Relaxed crystal structures

TaPtAl (Cmcm), relaxed in r2SCAN:
{"group": "Cmcm", "cell": {"a": 5.21, "b": 8.735, "c": 8.193}, "sites": [["Ta", "8f", 0, 0.3314, 0.0626], ["Al", "4a", 0, 0, 0], ["Al", "4c", 0, 0.8226, 0.25], ["Pt", "8g", 0.2528, 0.0816, 0.25]]}

IrAlSi (Pbca), relaxed in r2SCAN:
{"group": "Pbca", "cell": {"a": 10.395, "b": 8.307, "c": 8.287}, "sites": [["Ir", "8c", 0.2159, -0.0005, -0.0016], ["Ir", "8c", 0.4908, 0.3116, 0.189], ["Al", "8c", 0.1248, 0.275, 0.052], ["Si", "8c", 0.8677, 0.2757, 0.0532], ["Al", "8c", 0.3737, 0.0485, 0.2228], ["Si", "8c", 0.6265, 0.0512, 0.2251]]}

TaPtAl (F-43m), relaxed in r2SCANh:
{"group": "F-43m", "cell": {"a": 6.023}, "sites": [["Ta", "4a", 0, 0, 0], ["Al", "4b", 0.5, 0.5, 0.5], ["Pt", "4c", 0.25, 0.25, 0.25]]}

TaPtAl (P63/mmc), relaxed in r2SCAN:
{"group": "P6_3/mmc", "cell": {"a": 4.433, "c": 5.557}, "sites": [["Ta", "2a", 0, 0, 0], ["Pt", "2c", "1/3", "2/3", 0.25], ["Al", "2d", "1/3", "2/3", 0.75]]}

TaPtAl (Imma), relaxed in r2SCAN:
{"group": "Imma", "cell": {"a": 5.199, "b": 5.081, "c": 7.051}, "sites": [["Ta", "4e", 0, 0.25, 0.6282], ["Pt", "4c", 0.25, 0.25, 0.25], ["Al", "4a", 0, 0, 0]]}
